Relaxed structures from a DFT study of H2S adsorbed on bare Ir(111)

They can include metastable forms and reference structures, such as a clean host or a free molecule. Learned potentials proposed many of the starting structures, and made any amorphous part.

A slab (H2Ir64S), relaxed in r2SCAN+rVV10 with the first 32 atoms held:
67
Lattice="10.8437 0 0 -5.4218 9.3909 0 0 0 24" pbc="T T F"
Ir 0 1.565 5
Ir 2.711 1.565 5
Ir 5.422 1.565 5
Ir 8.133 1.565 5
Ir -1.355 3.913 5
Ir 1.355 3.913 5
Ir 4.066 3.913 5
Ir 6.777 3.913 5
Ir -2.711 6.261 5
Ir 0 6.261 5
Ir 2.711 6.261 5
Ir 5.422 6.261 5
Ir -4.066 8.608 5
Ir -1.355 8.608 5
Ir 1.355 8.608 5
Ir 4.066 8.608 5
Ir 1.355 0.783 7.213
Ir 4.066 0.783 7.213
Ir 6.777 0.783 7.213
Ir 9.488 0.783 7.213
Ir 0 3.13 7.213
Ir 2.711 3.13 7.213
Ir 5.422 3.13 7.213
Ir 8.133 3.13 7.213
Ir -1.355 5.478 7.213
Ir 1.355 5.478 7.213
Ir 4.066 5.478 7.213
Ir 6.777 5.478 7.213
Ir -2.711 7.826 7.213
Ir 0 7.826 7.213
Ir 2.711 7.826 7.213
Ir 5.422 7.826 7.213
Ir -1.35 2.344 9.389
Ir 1.364 2.341 9.392
Ir 4.072 2.338 9.391
Ir 6.781 2.341 9.389
Ir -2.703 4.695 9.389
Ir 0.005 4.696 9.39
Ir 2.717 4.693 9.39
Ir 5.427 4.692 9.39
Ir -4.055 7.043 9.391
Ir -1.35 7.05 9.412
Ir 1.356 7.043 9.39
Ir 4.072 7.039 9.39
Ir -5.412 9.387 9.392
Ir -2.696 9.382 9.415
Ir -0.003 9.382 9.412
Ir 2.713 9.387 9.39
Ir 0.001 1.565 11.563
Ir 2.705 1.589 11.562
Ir 5.433 1.584 11.559
Ir 8.138 1.564 11.564
Ir -1.352 3.909 11.564
Ir 1.359 3.911 11.562
Ir 4.072 3.913 11.563
Ir 6.783 3.909 11.563
Ir -2.722 6.24 11.558
Ir 0.02 6.237 11.56
Ir 2.715 6.258 11.565
Ir 5.424 6.255 11.563
Ir -4.089 8.601 11.563
Ir 1.386 8.603 11.56
Ir 4.07 8.606 11.562
Ir -1.348 8.604 11.678
S -1.428 8.655 13.994
H -1.275 7.362 14.37
H -0.162 8.956 14.374

A slab (H2Ir64S), relaxed in r2SCAN+rVV10 with the first 32 atoms held:
67
Lattice="10.8437 0 0 -5.4218 9.3909 0 0 0 24" pbc="T T F"
Ir 0 1.565 5
Ir 2.711 1.565 5
Ir 5.422 1.565 5
Ir 8.133 1.565 5
Ir -1.355 3.913 5
Ir 1.355 3.913 5
Ir 4.066 3.913 5
Ir 6.777 3.913 5
Ir -2.711 6.261 5
Ir 0 6.261 5
Ir 2.711 6.261 5
Ir 5.422 6.261 5
Ir -4.066 8.608 5
Ir -1.355 8.608 5
Ir 1.355 8.608 5
Ir 4.066 8.608 5
Ir 1.355 0.783 7.213
Ir 4.066 0.783 7.213
Ir 6.777 0.783 7.213
Ir 9.488 0.783 7.213
Ir 0 3.13 7.213
Ir 2.711 3.13 7.213
Ir 5.422 3.13 7.213
Ir 8.133 3.13 7.213
Ir -1.355 5.478 7.213
Ir 1.355 5.478 7.213
Ir 4.066 5.478 7.213
Ir 6.777 5.478 7.213
Ir -2.711 7.826 7.213
Ir 0 7.826 7.213
Ir 2.711 7.826 7.213
Ir 5.422 7.826 7.213
Ir -1.348 2.348 9.39
Ir 1.36 2.349 9.391
Ir 4.073 2.345 9.391
Ir 6.783 2.345 9.391
Ir -2.7 4.695 9.391
Ir 0.006 4.705 9.415
Ir 2.711 4.695 9.391
Ir 5.427 4.691 9.39
Ir -4.057 7.039 9.392
Ir -1.342 7.036 9.411
Ir 1.352 7.035 9.412
Ir 4.068 7.039 9.39
Ir -5.416 9.387 9.389
Ir -2.704 9.385 9.391
Ir 0.006 9.381 9.39
Ir 2.715 9.384 9.388
Ir 0.004 1.561 11.563
Ir 2.715 1.562 11.562
Ir 5.427 1.564 11.563
Ir 8.139 1.562 11.563
Ir -1.367 3.892 11.559
Ir 1.375 3.888 11.562
Ir 4.073 3.909 11.565
Ir 6.779 3.908 11.563
Ir -2.733 6.253 11.562
Ir 2.741 6.255 11.561
Ir 5.426 6.259 11.561
Ir -4.065 8.608 11.564
Ir -1.359 8.631 11.56
Ir 1.367 8.627 11.558
Ir 4.072 8.607 11.564
Ir 0.006 6.259 11.679
S -0.007 6.183 13.995
H 0.992 7.02 14.369
H -0.951 7.085 14.361

A slab (H2Ir64S), relaxed in r2SCAN+rVV10 with the first 32 atoms held:
67
Lattice="10.8437 0 0 -5.4218 9.3909 0 0 0 24" pbc="T T F"
Ir 0 1.565 5
Ir 2.711 1.565 5
Ir 5.422 1.565 5
Ir 8.133 1.565 5
Ir -1.355 3.913 5
Ir 1.355 3.913 5
Ir 4.066 3.913 5
Ir 6.777 3.913 5
Ir -2.711 6.261 5
Ir 0 6.261 5
Ir 2.711 6.261 5
Ir 5.422 6.261 5
Ir -4.066 8.608 5
Ir -1.355 8.608 5
Ir 1.355 8.608 5
Ir 4.066 8.608 5
Ir 1.355 0.783 7.213
Ir 4.066 0.783 7.213
Ir 6.777 0.783 7.213
Ir 9.488 0.783 7.213
Ir 0 3.13 7.213
Ir 2.711 3.13 7.213
Ir 5.422 3.13 7.213
Ir 8.133 3.13 7.213
Ir -1.355 5.478 7.213
Ir 1.355 5.478 7.213
Ir 4.066 5.478 7.213
Ir 6.777 5.478 7.213
Ir -2.711 7.826 7.213
Ir 0 7.826 7.213
Ir 2.711 7.826 7.213
Ir 5.422 7.826 7.213
Ir 1.366 2.346 9.389
Ir 4.074 2.34 9.392
Ir 6.777 2.348 9.385
Ir -1.348 2.354 9.381
Ir -2.704 4.703 9.405
Ir 0.003 4.705 9.394
Ir 2.72 4.69 9.382
Ir 5.432 4.692 9.392
Ir -4.048 7.034 9.405
Ir -1.355 7.043 9.389
Ir 1.349 7.036 9.394
Ir 4.073 7.035 9.389
Ir -5.403 9.38 9.381
Ir -2.694 9.379 9.405
Ir -0.003 9.381 9.405
Ir 2.709 9.381 9.381
Ir -0.003 1.56 11.555
Ir 2.682 1.594 11.585
Ir 5.454 1.587 11.583
Ir 8.137 1.563 11.554
Ir -1.335 3.858 11.553
Ir 1.368 3.909 11.56
Ir 4.058 3.918 11.562
Ir 6.775 3.874 11.583
Ir 0.048 6.233 11.647
Ir 2.72 6.253 11.56
Ir 5.382 6.272 11.585
Ir -4.115 8.637 11.558
Ir 1.413 8.618 11.553
Ir 4.07 8.614 11.555
Ir -2.709 6.255 11.674
Ir -1.349 8.61 11.675
H 4.074 0.799 12.618
H 6.769 5.462 12.618
S -1.291 7.006 13.312

A slab (H2Ir64S), relaxed in rev-vdW-DF2 with the first 32 atoms held:
67
Lattice="10.9141 0 0 -5.4571 9.4519 0 0 0 24.156" pbc="T T F"
Ir 0 1.575 5.033
Ir 2.729 1.575 5.033
Ir 5.457 1.575 5.033
Ir 8.186 1.575 5.033
Ir -1.364 3.938 5.033
Ir 1.364 3.938 5.033
Ir 4.092 3.938 5.033
Ir 6.821 3.938 5.033
Ir -2.729 6.302 5.033
Ir 0 6.302 5.033
Ir 2.729 6.302 5.033
Ir 5.457 6.302 5.033
Ir -4.092 8.664 5.033
Ir -1.364 8.664 5.033
Ir 1.364 8.664 5.033
Ir 4.092 8.664 5.033
Ir 1.364 0.788 7.26
Ir 4.092 0.788 7.26
Ir 6.821 0.788 7.26
Ir 9.55 0.788 7.26
Ir 0 3.15 7.26
Ir 2.729 3.15 7.26
Ir 5.457 3.15 7.26
Ir 8.186 3.15 7.26
Ir -1.364 5.514 7.26
Ir 1.364 5.514 7.26
Ir 4.092 5.514 7.26
Ir 6.821 5.514 7.26
Ir -2.729 7.877 7.26
Ir 0 7.877 7.26
Ir 2.729 7.877 7.26
Ir 5.457 7.877 7.26
Ir 2.733 9.446 9.449
Ir -1.357 2.363 9.45
Ir 1.369 2.364 9.452
Ir 4.099 2.361 9.452
Ir 6.827 2.36 9.452
Ir -2.718 4.725 9.452
Ir 0.005 4.735 9.476
Ir 2.729 4.726 9.452
Ir 5.462 4.722 9.451
Ir -4.085 7.085 9.452
Ir -1.351 7.082 9.472
Ir 1.36 7.081 9.473
Ir 4.095 7.085 9.451
Ir -5.452 9.449 9.451
Ir -2.722 9.447 9.452
Ir 0.006 9.444 9.451
Ir 0.003 1.571 11.639
Ir 2.732 1.572 11.638
Ir 5.462 1.574 11.639
Ir 8.191 1.572 11.639
Ir -1.375 3.918 11.636
Ir 1.385 3.913 11.636
Ir 4.099 3.935 11.641
Ir 6.823 3.933 11.639
Ir -2.752 6.294 11.636
Ir 2.757 6.296 11.638
Ir 5.46 6.3 11.637
Ir -4.092 8.664 11.64
Ir -1.369 8.687 11.636
Ir 1.375 8.684 11.633
Ir 4.098 8.663 11.639
Ir 0.004 6.3 11.745
S 0.001 6.216 14.085
H -1.089 6.961 14.443
H 0.851 7.221 14.455

A slab (H2Ir64S), relaxed in vdW-DF2 with the first 32 atoms held:
67
Lattice="11.2731 0 0 -5.6365 9.7628 0 0 0 24.9504" pbc="T T F"
Ir 0 1.627 5.198
Ir 2.818 1.627 5.198
Ir 5.637 1.627 5.198
Ir 8.455 1.627 5.198
Ir -1.409 4.068 5.198
Ir 1.409 4.068 5.198
Ir 4.227 4.068 5.198
Ir 7.045 4.068 5.198
Ir -2.818 6.509 5.198
Ir 0 6.509 5.198
Ir 2.818 6.509 5.198
Ir 5.637 6.509 5.198
Ir -4.227 8.949 5.198
Ir -1.409 8.949 5.198
Ir 1.409 8.949 5.198
Ir 4.227 8.949 5.198
Ir 1.409 0.814 7.499
Ir 4.227 0.814 7.499
Ir 7.045 0.814 7.499
Ir 9.864 0.814 7.499
Ir 0 3.254 7.499
Ir 2.818 3.254 7.499
Ir 5.637 3.254 7.499
Ir 8.455 3.254 7.499
Ir -1.409 5.695 7.499
Ir 1.409 5.695 7.499
Ir 4.227 5.695 7.499
Ir 7.045 5.695 7.499
Ir -2.818 8.136 7.499
Ir 0 8.136 7.499
Ir 2.818 8.136 7.499
Ir 5.637 8.136 7.499
Ir -1.405 2.444 9.755
Ir 1.409 2.444 9.755
Ir 4.229 2.441 9.757
Ir 7.047 2.441 9.757
Ir -2.81 4.883 9.756
Ir 0.002 4.896 9.788
Ir 2.813 4.885 9.758
Ir 5.638 4.88 9.756
Ir -4.222 7.321 9.756
Ir -1.396 7.315 9.786
Ir 1.398 7.314 9.787
Ir 4.224 7.32 9.755
Ir -5.635 9.762 9.756
Ir -2.815 9.759 9.756
Ir 0.002 9.756 9.756
Ir 2.818 9.758 9.754
Ir 0 1.625 12.02
Ir 2.818 1.626 12.019
Ir 5.639 1.629 12.02
Ir 8.458 1.626 12.02
Ir -1.425 4.046 12.015
Ir 1.429 4.039 12.015
Ir 4.231 4.066 12.022
Ir 7.045 4.065 12.02
Ir -2.85 6.503 12.016
Ir 2.851 6.506 12.018
Ir 5.636 6.509 12.018
Ir -4.229 8.95 12.02
Ir -1.419 8.979 12.016
Ir 1.42 8.975 12.013
Ir 4.229 8.95 12.02
Ir -0.001 6.509 12.162
S 0.066 6.452 14.594
H -1.231 6.266 14.957
H 0.027 7.762 14.957

A slab (H2Ir64S), relaxed in RPBE with the first 32 atoms held:
67
Lattice="10.9911 0 0 -5.4956 9.5186 0 0 0 24.3264" pbc="T T F"
Ir 0 1.586 5.068
Ir 2.748 1.586 5.068
Ir 5.496 1.586 5.068
Ir 8.244 1.586 5.068
Ir -1.373 3.966 5.068
Ir 1.373 3.966 5.068
Ir 4.121 3.966 5.068
Ir 6.869 3.966 5.068
Ir -2.748 6.346 5.068
Ir 0 6.346 5.068
Ir 2.748 6.346 5.068
Ir 5.496 6.346 5.068
Ir -4.121 8.725 5.068
Ir -1.373 8.725 5.068
Ir 1.373 8.725 5.068
Ir 4.121 8.725 5.068
Ir 1.373 0.794 7.311
Ir 4.121 0.794 7.311
Ir 6.869 0.794 7.311
Ir 9.617 0.794 7.311
Ir 0 3.173 7.311
Ir 2.748 3.173 7.311
Ir 5.496 3.173 7.311
Ir 8.244 3.173 7.311
Ir -1.373 5.553 7.311
Ir 1.373 5.553 7.311
Ir 4.121 5.553 7.311
Ir 6.869 5.553 7.311
Ir -2.748 7.932 7.311
Ir 0 7.932 7.311
Ir 2.748 7.932 7.311
Ir 5.496 7.932 7.311
Ir -1.367 2.381 9.514
Ir 1.378 2.381 9.515
Ir 4.127 2.377 9.514
Ir 6.874 2.377 9.514
Ir -2.738 4.759 9.515
Ir 0.005 4.771 9.543
Ir 2.747 4.76 9.515
Ir 5.5 4.755 9.514
Ir -4.113 7.135 9.516
Ir -1.36 7.131 9.538
Ir 1.368 7.13 9.539
Ir 4.122 7.135 9.515
Ir -5.49 9.515 9.513
Ir -2.741 9.513 9.515
Ir 0.005 9.51 9.514
Ir 2.751 9.513 9.513
Ir 0.002 1.582 11.716
Ir 2.75 1.584 11.715
Ir 5.5 1.587 11.716
Ir 8.248 1.584 11.717
Ir -1.388 3.944 11.712
Ir 1.395 3.94 11.714
Ir 4.127 3.963 11.719
Ir 6.87 3.962 11.717
Ir -2.773 6.339 11.714
Ir 2.778 6.341 11.714
Ir 5.498 6.345 11.715
Ir -4.122 8.726 11.717
Ir -1.379 8.75 11.713
Ir 1.384 8.747 11.71
Ir 4.126 8.725 11.717
Ir 0.004 6.345 11.853
S -0.006 6.229 14.209
H -1.038 7.029 14.601
H 0.905 7.161 14.612

A slab (H2Ir64S), relaxed in rev-vdW-DF2 with the first 32 atoms held:
67
Lattice="10.9141 0 0 -5.4571 9.4519 0 0 0 24.156" pbc="T T F"
Ir 0 1.575 5.033
Ir 2.729 1.575 5.033
Ir 5.457 1.575 5.033
Ir 8.186 1.575 5.033
Ir -1.364 3.938 5.033
Ir 1.364 3.938 5.033
Ir 4.092 3.938 5.033
Ir 6.821 3.938 5.033
Ir -2.729 6.302 5.033
Ir 0 6.302 5.033
Ir 2.729 6.302 5.033
Ir 5.457 6.302 5.033
Ir -4.092 8.664 5.033
Ir -1.364 8.664 5.033
Ir 1.364 8.664 5.033
Ir 4.092 8.664 5.033
Ir 1.364 0.788 7.26
Ir 4.092 0.788 7.26
Ir 6.821 0.788 7.26
Ir 9.55 0.788 7.26
Ir 0 3.15 7.26
Ir 2.729 3.15 7.26
Ir 5.457 3.15 7.26
Ir 8.186 3.15 7.26
Ir -1.364 5.514 7.26
Ir 1.364 5.514 7.26
Ir 4.092 5.514 7.26
Ir 6.821 5.514 7.26
Ir -2.729 7.877 7.26
Ir 0 7.877 7.26
Ir 2.729 7.877 7.26
Ir 5.457 7.877 7.26
Ir -1.358 2.369 9.441
Ir 1.374 2.361 9.45
Ir 6.821 2.363 9.446
Ir 2.737 4.721 9.444
Ir -1.364 7.089 9.449
Ir 4.099 7.082 9.45
Ir -5.44 9.442 9.442
Ir 2.727 9.443 9.441
Ir 4.1 2.357 9.453
Ir -2.722 4.734 9.468
Ir 0.003 4.735 9.456
Ir 5.466 4.723 9.453
Ir -4.075 7.08 9.468
Ir 1.358 7.082 9.456
Ir -2.712 9.441 9.468
Ir -0.003 9.442 9.468
Ir -0.003 1.571 11.632
Ir 8.19 1.573 11.63
Ir -1.344 3.884 11.631
Ir 1.376 3.934 11.636
Ir 4.084 3.944 11.639
Ir 2.738 6.294 11.636
Ir -4.143 8.693 11.636
Ir 1.422 8.674 11.631
Ir 4.096 8.67 11.632
Ir 2.698 1.605 11.661
Ir 5.49 1.598 11.658
Ir 6.819 3.898 11.658
Ir -2.73 6.295 11.744
Ir 0.052 6.271 11.719
Ir 5.416 6.314 11.66
Ir -1.359 8.669 11.744
H 4.1 0.809 12.702
H 6.808 5.495 12.703
S -1.301 7.052 13.395

A slab (H2Ir64S), relaxed in vdW-DF2 with the first 32 atoms held:
67
Lattice="11.2731 0 0 -5.6365 9.7628 0 0 0 24.9504" pbc="T T F"
Ir 0 1.627 5.198
Ir 2.818 1.627 5.198
Ir 5.637 1.627 5.198
Ir 8.455 1.627 5.198
Ir -1.409 4.068 5.198
Ir 1.409 4.068 5.198
Ir 4.227 4.068 5.198
Ir 7.045 4.068 5.198
Ir -2.818 6.509 5.198
Ir 0 6.509 5.198
Ir 2.818 6.509 5.198
Ir 5.637 6.509 5.198
Ir -4.227 8.949 5.198
Ir -1.409 8.949 5.198
Ir 1.409 8.949 5.198
Ir 4.227 8.949 5.198
Ir 1.409 0.814 7.499
Ir 4.227 0.814 7.499
Ir 7.045 0.814 7.499
Ir 9.864 0.814 7.499
Ir 0 3.254 7.499
Ir 2.818 3.254 7.499
Ir 5.637 3.254 7.499
Ir 8.455 3.254 7.499
Ir -1.409 5.695 7.499
Ir 1.409 5.695 7.499
Ir 4.227 5.695 7.499
Ir 7.045 5.695 7.499
Ir -2.818 8.136 7.499
Ir 0 8.136 7.499
Ir 2.818 8.136 7.499
Ir 5.637 8.136 7.499
Ir -1.404 2.452 9.743
Ir 2.826 4.877 9.746
Ir -5.618 9.752 9.742
Ir 2.811 9.753 9.743
Ir 1.419 2.44 9.755
Ir 4.233 2.434 9.76
Ir 7.042 2.443 9.751
Ir -2.813 4.897 9.781
Ir 0 4.899 9.766
Ir 5.645 4.88 9.76
Ir -4.206 7.311 9.78
Ir -1.413 7.324 9.755
Ir 1.394 7.314 9.766
Ir 4.233 7.315 9.755
Ir -2.798 9.75 9.78
Ir -0.011 9.751 9.781
Ir -0.007 1.621 12.009
Ir 8.46 1.624 12.007
Ir 2.771 1.667 12.044
Ir 5.681 1.659 12.044
Ir -1.385 3.999 12.008
Ir 7.04 4.013 12.044
Ir 1.42 4.066 12.017
Ir 4.213 4.077 12.02
Ir 2.825 6.501 12.016
Ir 5.578 6.53 12.043
Ir -4.292 8.987 12.015
Ir 1.481 8.963 12.007
Ir 4.23 8.958 12.009
Ir -2.819 6.505 12.148
Ir 0.06 6.474 12.124
Ir -1.406 8.952 12.149
H 4.262 0.817 13.049
H 7.062 5.662 13.05
S -1.342 7.283 13.822

A slab (H2Ir64S), relaxed in RPBE with the first 32 atoms held:
67
Lattice="10.9911 0 0 -5.4956 9.5186 0 0 0 24.3264" pbc="T T F"
Ir 0 1.586 5.068
Ir 2.748 1.586 5.068
Ir 5.496 1.586 5.068
Ir 8.244 1.586 5.068
Ir -1.373 3.966 5.068
Ir 1.373 3.966 5.068
Ir 4.121 3.966 5.068
Ir 6.869 3.966 5.068
Ir -2.748 6.346 5.068
Ir 0 6.346 5.068
Ir 2.748 6.346 5.068
Ir 5.496 6.346 5.068
Ir -4.121 8.725 5.068
Ir -1.373 8.725 5.068
Ir 1.373 8.725 5.068
Ir 4.121 8.725 5.068
Ir 1.373 0.794 7.311
Ir 4.121 0.794 7.311
Ir 6.869 0.794 7.311
Ir 9.617 0.794 7.311
Ir 0 3.173 7.311
Ir 2.748 3.173 7.311
Ir 5.496 3.173 7.311
Ir 8.244 3.173 7.311
Ir -1.373 5.553 7.311
Ir 1.373 5.553 7.311
Ir 4.121 5.553 7.311
Ir 6.869 5.553 7.311
Ir -2.748 7.932 7.311
Ir 0 7.932 7.311
Ir 2.748 7.932 7.311
Ir 5.496 7.932 7.311
Ir -1.367 2.386 9.505
Ir 1.384 2.378 9.513
Ir 4.129 2.373 9.516
Ir 6.87 2.38 9.509
Ir -2.74 4.768 9.532
Ir 0.003 4.769 9.52
Ir 2.757 4.754 9.507
Ir 5.506 4.756 9.516
Ir -4.102 7.13 9.531
Ir -1.373 7.139 9.512
Ir 1.366 7.132 9.52
Ir 4.128 7.131 9.513
Ir -5.477 9.508 9.505
Ir -2.73 9.507 9.531
Ir -0.004 9.508 9.532
Ir 2.745 9.509 9.505
Ir -0.003 1.581 11.708
Ir 2.718 1.616 11.74
Ir 5.53 1.61 11.737
Ir 8.247 1.584 11.707
Ir -1.352 3.908 11.708
Ir 6.867 3.925 11.737
Ir 1.386 3.962 11.714
Ir 4.112 3.972 11.716
Ir 2.757 6.338 11.714
Ir 5.455 6.357 11.74
Ir 1.436 8.736 11.707
Ir 4.125 8.73 11.708
Ir -4.175 8.756 11.713
Ir -2.747 6.339 11.834
Ir 0.051 6.316 11.805
Ir -1.368 8.729 11.834
H 4.132 0.809 12.768
H 6.863 5.535 12.768
S -1.31 7.102 13.482
